Relaxed structures from a DFT study of these cases:
- tetrakis(dimethylamido)molybdenum adsorbed on bare Co(0001)
- the reaction Mo(NMe2)4 → Mo(NMe2)3* + NMe2* (Mo(NMe2)4 = tetrakis(dimethylamido)molybdenum) on bare Co(0001)
- the reaction Mo(NMe2)4 → C8H23MoN4* + H* (by C-H scission; Mo(NMe2)4 = tetrakis(dimethylamido)molybdenum) on bare Co(0001)

They can include metastable forms and reference structures, such as a clean host or a free molecule. Learned potentials proposed many of the starting structures, and made any amorphous part.

A slab (C8Co64H24MoN4, net moment 115.1 μB), relaxed in r2SCAN+rVV10 with the first 32 atoms held:
101
Lattice="9.8533 0 0 -4.9267 8.5332 0 0 0 27.5" pbc="T T F"
Co 0 1.422 6
Co 2.463 1.422 6
Co 4.927 1.422 6
Co 7.39 1.422 6
Co -1.232 3.556 6
Co 1.232 3.556 6
Co 3.695 3.556 6
Co 6.158 3.556 6
Co -2.463 5.689 6
Co 0 5.689 6
Co 2.463 5.689 6
Co 4.927 5.689 6
Co -3.695 7.822 6
Co -1.232 7.822 6
Co 1.232 7.822 6
Co 3.695 7.822 6
Co 1.232 0.711 8.001
Co 3.695 0.711 8.001
Co 6.158 0.711 8.001
Co 8.622 0.711 8.001
Co 0 2.844 8.001
Co 2.463 2.844 8.001
Co 4.927 2.844 8.001
Co 7.39 2.844 8.001
Co -1.232 4.978 8.001
Co 1.232 4.978 8.001
Co 3.695 4.978 8.001
Co 6.158 4.978 8.001
Co -2.463 7.111 8.001
Co 0 7.111 8.001
Co 2.463 7.111 8.001
Co 4.927 7.111 8.001
Co 4.925 1.415 10.044
Co -1.235 3.555 10.044
Co 1.224 3.562 10.037
Co 3.699 3.55 10.023
Co 6.162 3.558 10.044
Co -2.472 5.704 10.045
Co -0.011 5.694 10.042
Co 2.453 5.688 10.035
Co -1.25 7.819 10.048
Co 1.228 7.822 10.046
Co 0.021 1.416 10.096
Co 2.433 1.398 10.084
Co 7.407 1.411 10.05
Co 4.931 5.723 10.086
Co 3.711 7.803 10.095
Co -3.74 7.845 10.176
Co 4.94 2.831 11.947
Co 2.466 2.862 11.93
Co 1.214 4.989 11.941
Co 3.678 4.964 11.93
Co 3.708 0.697 11.959
Co 6.179 0.711 11.967
Co 8.67 0.68 11.997
Co 7.398 2.822 11.963
Co -0.022 2.869 11.961
Co -1.244 4.995 11.96
Co 6.187 4.969 11.957
Co -2.505 7.143 12.024
Co -0.018 7.116 11.962
Co 2.437 7.114 11.964
Co 1.264 0.794 12.431
Co 4.872 7.036 12.423
H 1.341 3.627 14.287
H 4.808 4.194 14.269
N 4.533 6.3 14.344
H 7.399 0.447 14.382
N 1.604 1.519 14.354
H -0.159 2.695 14.445
H 6.303 5.134 14.425
H -1.29 7.369 14.376
H 3.623 0.869 14.477
H 2.511 6.939 14.474
Mo -4.33 8.181 14.487
H 3.404 2.612 14.606
H 2.739 5.197 14.6
C 0.89 2.738 14.748
C 5.255 5.084 14.732
C 2.968 1.642 14.876
C 3.171 6.168 14.869
C 7.7 0.791 15.373
H 7.55 1.883 15.391
H -1.441 5.933 15.386
C -1.588 7.025 15.369
N 9.082 0.462 15.652
N -2.966 7.361 15.656
H 0.939 2.876 15.836
H 5.21 4.94 15.82
H 2.962 1.563 15.975
H 3.183 6.248 15.967
H 7.026 0.351 16.124
H -0.906 7.464 16.114
C -0.404 0.946 16.971
C -3.333 6.871 16.972
H 0.673 0.881 17.129
H -0.712 1.991 17.111
H -3.024 5.826 17.11
H 5.443 6.935 17.132
H 8.95 0.353 17.752
H -2.835 7.462 17.756

A slab (C8Co64H24MoN4, net moment 115.2 μB), relaxed in r2SCAN+rVV10 with the first 32 atoms held:
101
Lattice="9.8533 0 0 -4.9267 8.5332 0 0 0 27.5" pbc="T T F"
Co 0 1.422 6
Co 2.463 1.422 6
Co 4.927 1.422 6
Co 7.39 1.422 6
Co -1.232 3.556 6
Co 1.232 3.556 6
Co 3.695 3.556 6
Co 6.158 3.556 6
Co -2.463 5.689 6
Co 0 5.689 6
Co 2.463 5.689 6
Co 4.927 5.689 6
Co -3.695 7.822 6
Co -1.232 7.822 6
Co 1.232 7.822 6
Co 3.695 7.822 6
Co 1.232 0.711 8.001
Co 3.695 0.711 8.001
Co 6.158 0.711 8.001
Co 8.622 0.711 8.001
Co 0 2.844 8.001
Co 2.463 2.844 8.001
Co 4.927 2.844 8.001
Co 7.39 2.844 8.001
Co -1.232 4.978 8.001
Co 1.232 4.978 8.001
Co 3.695 4.978 8.001
Co 6.158 4.978 8.001
Co -2.463 7.111 8.001
Co 0 7.111 8.001
Co 2.463 7.111 8.001
Co 4.927 7.111 8.001
Co -0.001 1.437 10.046
Co 2.446 1.416 10.047
Co 7.385 1.418 10.048
Co -1.238 3.554 10.045
Co 3.699 3.551 10.03
Co 6.152 3.554 10.043
Co -2.454 5.684 10.04
Co -1.246 7.816 10.043
Co 1.229 7.835 10.028
Co 4.915 1.421 10.058
Co 1.232 3.594 10.094
Co 0.033 5.672 10.094
Co 2.442 5.684 10.079
Co 4.919 5.721 10.077
Co -3.731 7.803 10.116
Co 3.723 7.806 10.081
Co 6.146 4.97 11.946
Co 1.215 0.707 11.979
Co 3.681 0.703 11.973
Co 6.153 0.704 11.975
Co 8.604 0.713 11.957
Co 2.466 2.849 11.957
Co 4.918 2.843 11.969
Co 7.388 2.847 11.967
Co -0.001 2.854 11.962
Co 3.69 4.94 11.975
Co -1.235 4.979 11.961
Co -2.473 7.1 11.973
Co 0.005 7.117 11.95
Co 2.438 7.137 11.98
Co 1.278 5.017 12.368
Co 4.855 7.061 12.381
H 5.302 3.813 14.24
H 1.02 0.604 14.348
Mo 3.108 6.15 14.292
H 0.882 8.433 14.29
N 1.187 5.023 14.363
N 5.015 7.234 14.364
H 9.098 0.644 14.496
H 0.268 3.117 14.463
H -0.132 6.68 14.495
H 2.043 3.092 14.568
H 6.323 5.576 14.553
H -0.9 5.105 14.712
H -2.754 7.154 14.705
C 0.144 0.1 14.794
C 1.149 3.643 14.863
C 0.009 5.689 14.923
C -3.663 6.581 14.943
H 4.366 2.693 15.233
C 4.829 3.693 15.217
C 6.295 0.034 15.258
H 6.739 1.042 15.265
N 3.835 4.716 15.458
N 2.387 7.565 15.487
H 0.265 0.173 15.883
H 5.523 0.005 16.044
H 1.059 3.627 15.958
H 5.612 3.709 15.991
H 0.107 5.788 16.017
H -3.753 6.528 16.041
C 3.313 4.563 16.804
C 2.955 7.762 16.809
H 8.138 0.283 16.976
H 3.042 3.518 17.006
H 2.432 5.183 16.965
H 3.854 7.162 16.951
H 4.075 4.848 17.545
H 2.229 7.479 17.584

A slab (C8Co64H24MoN4, net moment 113.5 μB), relaxed in r2SCAN+rVV10 with the first 32 atoms held:
101
Lattice="9.8533 0 0 -4.9267 8.5332 0 0 0 27.5" pbc="T T F"
Co 0 1.422 6
Co 2.463 1.422 6
Co 4.927 1.422 6
Co 7.39 1.422 6
Co -1.232 3.556 6
Co 1.232 3.556 6
Co 3.695 3.556 6
Co 6.158 3.556 6
Co -2.463 5.689 6
Co 0 5.689 6
Co 2.463 5.689 6
Co 4.927 5.689 6
Co -3.695 7.822 6
Co -1.232 7.822 6
Co 1.232 7.822 6
Co 3.695 7.822 6
Co 1.232 0.711 8.001
Co 3.695 0.711 8.001
Co 6.158 0.711 8.001
Co 8.622 0.711 8.001
Co 0 2.844 8.001
Co 2.463 2.844 8.001
Co 4.927 2.844 8.001
Co 7.39 2.844 8.001
Co -1.232 4.978 8.001
Co 1.232 4.978 8.001
Co 3.695 4.978 8.001
Co 6.158 4.978 8.001
Co -2.463 7.111 8.001
Co 0 7.111 8.001
Co 2.463 7.111 8.001
Co 4.927 7.111 8.001
Co 4.915 1.416 10.033
Co 7.399 1.418 10.038
Co -1.244 3.553 10.028
Co 1.225 3.562 10.035
Co 3.696 3.554 10.027
Co 6.156 3.568 10.036
Co -0.001 5.687 10.035
Co 2.454 5.687 10.032
Co 1.23 7.829 10.027
Co 0.03 1.406 10.085
Co 2.425 1.411 10.076
Co -2.464 5.727 10.083
Co 4.924 5.732 10.085
Co -1.264 7.803 10.076
Co 3.729 7.8 10.086
Co -3.689 7.829 10.258
Co 3.662 0.702 11.925
Co 8.637 0.697 11.944
Co 4.939 2.832 11.944
Co -0.021 2.872 11.938
Co 2.469 2.869 11.94
Co -1.217 4.954 11.946
Co 3.682 4.954 11.932
Co 6.167 4.997 11.937
Co 0.021 7.111 11.937
Co 2.434 7.109 11.936
Co 6.159 0.725 11.95
Co 7.379 2.84 11.963
Co 1.225 4.979 11.953
Co 1.199 0.798 12.386
Co -2.404 7.059 12.366
Co 4.848 7.067 12.404
H 2.197 3.204 14.25
H 3.55 4.766 14.229
N -1.893 6.933 14.344
H 0.191 7.156 14.326
N 1.252 1.348 14.359
H 5.298 4.76 14.441
H 2.298 6.665 14.39
N 4.389 6.681 14.368
Mo -3.722 7.828 14.407
H 4.241 0.144 14.465
H 3.313 1.854 14.49
H 2.994 8.279 14.492
H 9.001 1.312 14.642
H -0.142 2.912 14.556
H -2.686 4.987 14.633
H -0.933 5.095 14.652
C 4.386 5.267 14.747
C 2.335 2.24 14.77
C 3.12 7.253 14.831
C -0.688 7.637 14.786
C 0.018 1.893 14.939
C -1.855 5.605 14.966
H 2.303 2.443 15.848
H 4.233 5.123 15.824
H 3.021 7.212 15.922
H -0.574 7.579 15.876
H 0.087 1.917 16.035
H -1.871 5.694 16.061
H 2.861 0.539 16.548
N -3.77 7.826 16.471
H 4.477 6.556 16.974
C 2.158 0.038 17.207
C 5.26 7.142 17.439
H 1.697 0.802 17.856
H -2.189 7.91 17.871
H 5.86 6.46 18.064
H 4.78 7.855 18.129

A slab (C8Co64H24MoN4, net moment 113 μB), relaxed in r2SCAN+rVV10 with the first 32 atoms held:
101
Lattice="9.8533 0 0 -4.9267 8.5332 0 0 0 27.5" pbc="T T F"
Co 0 1.422 6
Co 2.463 1.422 6
Co 4.927 1.422 6
Co 7.39 1.422 6
Co -1.232 3.556 6
Co 1.232 3.556 6
Co 3.695 3.556 6
Co 6.158 3.556 6
Co -2.463 5.689 6
Co 0 5.689 6
Co 2.463 5.689 6
Co 4.927 5.689 6
Co -3.695 7.822 6
Co -1.232 7.822 6
Co 1.232 7.822 6
Co 3.695 7.822 6
Co 1.232 0.711 8.001
Co 3.695 0.711 8.001
Co 6.158 0.711 8.001
Co 8.622 0.711 8.001
Co 0 2.844 8.001
Co 2.463 2.844 8.001
Co 4.927 2.844 8.001
Co 7.39 2.844 8.001
Co -1.232 4.978 8.001
Co 1.232 4.978 8.001
Co 3.695 4.978 8.001
Co 6.158 4.978 8.001
Co -2.463 7.111 8.001
Co 0 7.111 8.001
Co 2.463 7.111 8.001
Co 4.927 7.111 8.001
Co -0.009 1.426 10.037
Co 7.377 1.434 10.032
Co 1.236 3.539 10.034
Co 3.687 3.548 10.033
Co 2.462 5.687 10.027
Co -3.714 7.818 10.01
Co 1.227 7.822 10.031
Co 3.688 7.821 10.045
Co 2.484 1.393 10.084
Co 4.899 1.404 10.087
Co -1.233 3.584 10.094
Co 6.141 3.576 10.08
Co -2.464 5.65 10.135
Co -0.031 5.671 10.078
Co 4.958 5.673 10.096
Co -1.241 7.841 10.074
Co 1.27 4.956 11.937
Co 3.69 4.96 11.94
Co 0.003 7.107 11.934
Co 2.449 7.114 11.94
Co 1.215 0.711 11.952
Co 6.167 0.722 11.963
Co 8.603 0.724 11.961
Co 0.018 2.826 11.953
Co 2.478 2.806 11.959
Co 4.911 2.809 11.97
Co 7.376 2.872 11.952
Co -2.519 7.113 11.958
Co 4.915 7.149 11.954
Co 3.688 0.627 12.29
Co -1.152 5 12.273
Co 6.119 4.968 12.282
N 3.546 0.081 14.256
N -0.824 4.976 14.319
N 5.842 5.205 14.262
H 3.775 5.701 14.287
Mo -2.257 6.473 14.285
H 4.857 7.104 14.254
H 8.013 3.117 14.415
H 1.278 4.768 14.357
H 0.708 6.441 14.416
H 1.551 0.79 14.492
H 0.71 8.353 14.508
H 2.795 2.035 14.616
H -0.102 3.03 14.619
H 6.261 3.171 14.699
C 4.739 6.086 14.66
C 0.498 5.434 14.767
C 2.563 0.99 14.867
C -0.994 3.623 14.865
C 4.784 0.26 15.026
H 4.618 3.679 15.025
C 5.667 3.996 15.074
H 5.005 1.326 15.153
H 4.675 6.157 15.751
H 0.583 5.408 15.863
H 2.571 0.894 15.957
H -1.109 3.63 15.958
H -0.241 8.342 16.026
H 5.921 4.194 16.126
N -2.609 6.812 16.283
H -4.216 8.193 16.281
H -1.137 5.408 16.843
C -3.598 7.62 16.968
C -1.904 6.037 17.283
H 5.588 6.989 17.577
H -3.121 8.326 17.666
H -2.586 5.39 17.859
H -1.409 6.7 18.012

A slab (C8Co64H24MoN4, net moment 113.5 μB), relaxed in r2SCAN+rVV10 with the first 32 atoms held:
101
Lattice="9.8533 0 0 -4.9267 8.5332 0 0 0 27.5" pbc="T T F"
Co 0 1.422 6
Co 2.463 1.422 6
Co 4.927 1.422 6
Co 7.39 1.422 6
Co -1.232 3.556 6
Co 1.232 3.556 6
Co 3.695 3.556 6
Co 6.158 3.556 6
Co -2.463 5.689 6
Co 0 5.689 6
Co 2.463 5.689 6
Co 4.927 5.689 6
Co -3.695 7.822 6
Co -1.232 7.822 6
Co 1.232 7.822 6
Co 3.695 7.822 6
Co 1.232 0.711 8.001
Co 3.695 0.711 8.001
Co 6.158 0.711 8.001
Co 8.622 0.711 8.001
Co 0 2.844 8.001
Co 2.463 2.844 8.001
Co 4.927 2.844 8.001
Co 7.39 2.844 8.001
Co -1.232 4.978 8.001
Co 1.232 4.978 8.001
Co 3.695 4.978 8.001
Co 6.158 4.978 8.001
Co -2.463 7.111 8.001
Co 0 7.111 8.001
Co 2.463 7.111 8.001
Co 4.927 7.111 8.001
Co 2.449 1.417 10.039
Co 4.932 1.418 10.034
Co -1.234 3.564 10.032
Co 1.233 3.553 10.028
Co 3.689 3.569 10.033
Co 6.151 3.556 10.026
Co -2.459 5.692 10.033
Co -0.007 5.69 10.036
Co -1.232 7.834 10.027
Co -0.042 1.405 10.088
Co 7.423 1.402 10.082
Co 2.456 5.726 10.077
Co 4.929 5.728 10.076
Co -3.731 7.806 10.085
Co 1.259 7.801 10.081
Co 3.69 7.814 10.258
Co 1.209 0.709 11.947
Co 6.167 0.69 11.933
Co 4.905 2.84 11.941
Co 0.01 2.872 11.939
Co 7.372 2.867 11.93
Co 1.216 4.959 11.94
Co 3.698 5.012 11.926
Co 6.172 4.963 11.937
Co -2.432 7.117 11.935
Co -0.031 7.108 11.949
Co 3.693 0.724 11.962
Co 2.47 2.838 11.954
Co -1.231 4.983 11.952
Co 8.623 0.8 12.398
Co 2.387 7.08 12.373
Co 5.016 7.101 12.385
H 7.234 3.069 14.193
H 6.645 5.05 14.215
N 2.023 6.719 14.35
N 8.478 1.391 14.367
H 6.358 1.553 14.404
H -0.346 3.214 14.414
H 1.219 4.781 14.399
N 5.475 6.771 14.359
Mo 3.716 7.845 14.408
H 0.702 1.807 14.531
H 4.924 4.719 14.469
H 2.977 4.826 14.487
H -2.329 7.231 14.531
H 0.692 8.348 14.62
H 1.543 0.092 14.653
C 7.246 2.097 14.718
C 5.737 5.387 14.748
H -0.042 6.754 14.703
C 2.073 5.333 14.823
C -0.257 2.207 14.853
C -3.294 7.577 14.933
C 0.85 7.334 14.979
H 7.178 2.314 15.792
H 5.943 5.3 15.823
H -0.265 2.307 15.945
H 2.002 5.29 15.917
H -3.289 7.489 16.028
H 0.959 7.336 16.072
N 3.76 7.887 16.473
H 4.104 5.805 16.574
H 8.223 1.354 16.953
C 3.979 6.667 17.223
C 8.399 0.398 17.428
H 3.13 6.455 17.893
H 4.871 6.743 17.867
H 7.508 0.156 18.031
H 9.232 0.524 18.14

A slab (C8Co64H24MoN4, net moment 115.2 μB), relaxed in r2SCAN+rVV10 with the first 32 atoms held:
101
Lattice="9.8533 0 0 -4.9267 8.5332 0 0 0 27.5" pbc="T T F"
Co 0 1.422 6
Co 2.463 1.422 6
Co 4.927 1.422 6
Co 7.39 1.422 6
Co -1.232 3.556 6
Co 1.232 3.556 6
Co 3.695 3.556 6
Co 6.158 3.556 6
Co -2.463 5.689 6
Co 0 5.689 6
Co 2.463 5.689 6
Co 4.927 5.689 6
Co -3.695 7.822 6
Co -1.232 7.822 6
Co 1.232 7.822 6
Co 3.695 7.822 6
Co 1.232 0.711 8.001
Co 3.695 0.711 8.001
Co 6.158 0.711 8.001
Co 8.622 0.711 8.001
Co 0 2.844 8.001
Co 2.463 2.844 8.001
Co 4.927 2.844 8.001
Co 7.39 2.844 8.001
Co -1.232 4.978 8.001
Co 1.232 4.978 8.001
Co 3.695 4.978 8.001
Co 6.158 4.978 8.001
Co -2.463 7.111 8.001
Co 0 7.111 8.001
Co 2.463 7.111 8.001
Co 4.927 7.111 8.001
Co -0.008 1.429 10.023
Co 2.456 1.406 10.012
Co 4.921 1.419 10.046
Co 7.39 1.43 10.038
Co 3.708 3.547 10.027
Co -1.236 3.585 10.039
Co 6.166 3.562 10.048
Co 4.928 5.704 10.046
Co 3.704 7.811 10.04
Co 1.229 3.582 10.066
Co -2.446 5.721 10.087
Co 2.447 5.67 10.066
Co -3.695 7.799 10.121
Co -1.232 7.787 10.119
Co 1.209 7.826 10.057
Co 0.035 5.704 10.173
Co 3.68 0.732 11.945
Co 8.607 0.714 11.929
Co 1.216 0.765 11.926
Co 6.177 0.757 11.947
Co 2.497 2.818 11.917
Co -0.031 2.866 11.926
Co 6.176 4.94 11.945
Co 3.728 4.959 11.928
Co 2.446 7.097 11.921
Co 4.94 2.845 11.971
Co 7.409 2.866 11.988
Co -1.223 5.003 12.082
Co 4.891 7.078 12.09
Co 1.326 4.891 12.244
Co -2.543 7.1 12.236
Co -0.001 7.228 12.212
N -3.971 7.203 13.799
H 0.736 0.775 13.956
Mo -0.177 5.548 14.168
N 1.521 4.48 14.299
H 5.969 5.13 14.256
N 0.107 7.533 14.329
H 0.322 2.739 14.407
H 2.22 7.663 14.361
H 2.073 2.446 14.458
H 3.032 5.923 14.514
H 3.934 0.782 14.614
H -1.946 7.824 14.621
C -4.279 8.403 14.569
H 6.302 0.648 14.656
C 1.272 3.123 14.79
H 7.499 3.425 14.825
H 3.55 4.259 14.773
C 5.883 6.1 14.756
C 2.732 4.973 14.946
C 1.351 8.098 14.852
C -1.005 8.263 14.939
H 4.541 8.379 14.949
H 4.96 6.098 15.351
H -3.613 8.524 15.439
H -3.129 6.191 15.456
C -2.035 3.721 15.826
N -1.109 4.83 15.752
H 1.233 3.119 15.889
H 1.427 7.944 15.941
H 2.592 5.082 16.033
H -0.933 8.236 16.037
H -1.568 2.851 16.314
H 6.927 3.987 16.414
H 0.077 6.057 16.982
C -0.673 5.264 17.064
H -0.231 4.438 17.641
H -1.516 5.659 17.65

A slab (C8Co64H24MoN4, net moment 114.9 μB), relaxed in r2SCAN+rVV10 with the first 32 atoms held:
101
Lattice="9.8533 0 0 -4.9267 8.5332 0 0 0 27.5" pbc="T T F"
Co 0 1.422 6
Co 2.463 1.422 6
Co 4.927 1.422 6
Co 7.39 1.422 6
Co -1.232 3.556 6
Co 1.232 3.556 6
Co 3.695 3.556 6
Co 6.158 3.556 6
Co -2.463 5.689 6
Co 0 5.689 6
Co 2.463 5.689 6
Co 4.927 5.689 6
Co -3.695 7.822 6
Co -1.232 7.822 6
Co 1.232 7.822 6
Co 3.695 7.822 6
Co 1.232 0.711 8.001
Co 3.695 0.711 8.001
Co 6.158 0.711 8.001
Co 8.622 0.711 8.001
Co 0 2.844 8.001
Co 2.463 2.844 8.001
Co 4.927 2.844 8.001
Co 7.39 2.844 8.001
Co -1.232 4.978 8.001
Co 1.232 4.978 8.001
Co 3.695 4.978 8.001
Co 6.158 4.978 8.001
Co -2.463 7.111 8.001
Co 0 7.111 8.001
Co 2.463 7.111 8.001
Co 4.927 7.111 8.001
Co -1.244 3.548 10.048
Co 3.706 3.544 10.038
Co 6.153 3.55 10.048
Co -2.459 5.683 10.033
Co -1.243 7.817 10.037
Co 1.227 7.84 10.025
Co 0.002 1.428 10.062
Co 2.441 1.412 10.055
Co 4.915 1.418 10.057
Co 7.396 1.41 10.069
Co 1.236 3.588 10.082
Co 0.031 5.67 10.095
Co 2.441 5.677 10.073
Co 4.915 5.727 10.067
Co -3.721 7.811 10.116
Co 3.714 7.814 10.082
Co -0.004 2.878 11.946
Co 6.145 4.98 11.937
Co 0.011 7.121 11.946
Co 1.218 0.706 12.035
Co 3.674 0.699 11.966
Co 6.16 0.695 12.003
Co 8.634 0.704 12.015
Co 2.472 2.845 11.952
Co 4.916 2.839 12.004
Co 7.394 2.845 11.999
Co 3.689 4.934 11.973
Co -1.245 4.971 11.959
Co -2.438 7.087 11.958
Co 2.405 7.117 11.966
Co 4.873 7.054 12.281
Co 1.253 4.988 12.353
H 6.164 2.122 12.967
C -0.017 0.038 13.77
H 8.901 0.585 14.018
H 0.867 0.613 14.114
N 4.899 7.227 14.214
H 5.309 3.98 14.327
Mo 2.981 6.145 14.254
N 1.123 5.012 14.366
H 0.715 8.402 14.395
H 0.258 3.088 14.514
H -0.227 6.641 14.474
H -2.87 7.375 14.538
H 2.036 3.112 14.604
H -0.968 5.053 14.683
H 6.293 5.775 14.837
C 1.129 3.644 14.897
C -0.074 5.655 14.908
C -3.745 6.84 14.936
C 6.204 0.026 15.316
H 6.58 1.059 15.291
H 4.41 2.833 15.319
C 4.831 3.852 15.298
N 2.378 7.625 15.435
N 3.798 4.839 15.507
H 1.049 3.653 15.993
H 0.006 5.757 16.003
H -3.845 7.088 16.002
H 5.6 3.906 16.086
H 0.59 8.476 16.173
H 8.592 0.468 16.403
C 3.209 8.013 16.563
H 4.003 7.292 16.739
C 3.278 4.725 16.859
H 2.408 5.366 17.004
H 2.994 3.69 17.091
H 2.6 8.083 17.475
H 4.049 5.015 17.589

A slab (C8Co64H24MoN4, net moment 115.3 μB), relaxed in r2SCAN+rVV10 with the first 32 atoms held:
101
Lattice="9.8533 0 0 -4.9267 8.5332 0 0 0 27.5" pbc="T T F"
Co 0 1.422 6
Co 2.463 1.422 6
Co 4.927 1.422 6
Co 7.39 1.422 6
Co -1.232 3.556 6
Co 1.232 3.556 6
Co 3.695 3.556 6
Co 6.158 3.556 6
Co -2.463 5.689 6
Co 0 5.689 6
Co 2.463 5.689 6
Co 4.927 5.689 6
Co -3.695 7.822 6
Co -1.232 7.822 6
Co 1.232 7.822 6
Co 3.695 7.822 6
Co 1.232 0.711 8.001
Co 3.695 0.711 8.001
Co 6.158 0.711 8.001
Co 8.622 0.711 8.001
Co 0 2.844 8.001
Co 2.463 2.844 8.001
Co 4.927 2.844 8.001
Co 7.39 2.844 8.001
Co -1.232 4.978 8.001
Co 1.232 4.978 8.001
Co 3.695 4.978 8.001
Co 6.158 4.978 8.001
Co -2.463 7.111 8.001
Co 0 7.111 8.001
Co 2.463 7.111 8.001
Co 4.927 7.111 8.001
Co -0.012 1.419 10.027
Co 4.928 1.424 10.045
Co 7.392 1.425 10.047
Co 6.142 3.552 10.046
Co 2.463 5.703 10.027
Co 4.937 5.682 10.049
Co -3.685 7.817 10.044
Co -1.234 7.84 10.041
Co 1.233 7.823 10.045
Co 2.458 1.463 10.093
Co 1.242 3.547 10.076
Co 3.654 3.542 10.098
Co -1.236 3.595 10.078
Co -2.431 5.674 10.115
Co -0.027 5.673 10.078
Co 3.7 7.821 10.06
Co 1.227 0.718 11.951
Co 3.692 0.714 11.963
Co 6.156 0.713 11.968
Co 8.628 0.713 11.973
Co -0.01 2.811 11.969
Co 4.92 2.842 11.962
Co 7.398 2.833 11.956
Co 1.271 4.995 11.975
Co 3.689 4.985 11.958
Co 6.173 4.97 11.978
Co -2.453 7.116 11.974
Co 0.013 7.11 11.95
Co 2.466 7.108 11.973
Co 4.937 7.106 11.975
Co 2.395 2.867 12.379
Co -1.149 4.946 12.377
H -0.308 0.88 14.262
Mo 0.545 3.968 14.291
H 1.459 7.033 14.262
N 2.481 2.863 14.373
H 4.592 3.03 14.436
H 6.384 4.899 14.361
N -1.357 5.053 14.361
H 7.244 3.349 14.531
H 3.721 4.58 14.517
H -0.581 7.021 14.517
H 1.717 0.894 14.562
H -2.335 6.904 14.671
H 3.464 1.03 14.764
C 3.698 3.536 14.837
C 7.262 4.403 14.81
C -1.383 6.407 14.917
C 2.503 1.525 14.968
H 8.082 1.114 15.223
C -0.676 1.232 15.228
C 1.797 6.682 15.239
H 2.893 6.787 15.261
N -0.317 2.613 15.463
N 1.417 5.306 15.473
H 3.776 3.494 15.932
H 7.145 4.491 15.899
H -0.274 0.575 16.016
H -1.29 6.373 16.015
H 1.383 7.348 16.013
H 2.376 1.59 16.061
C -0.764 2.999 16.79
C 1.819 4.923 16.815
H -0.693 4.076 16.938
H 8.049 2.693 16.962
H 1.739 3.847 16.965
H 2.855 5.225 17.017
H -0.151 2.506 17.559
H 1.186 5.424 17.564
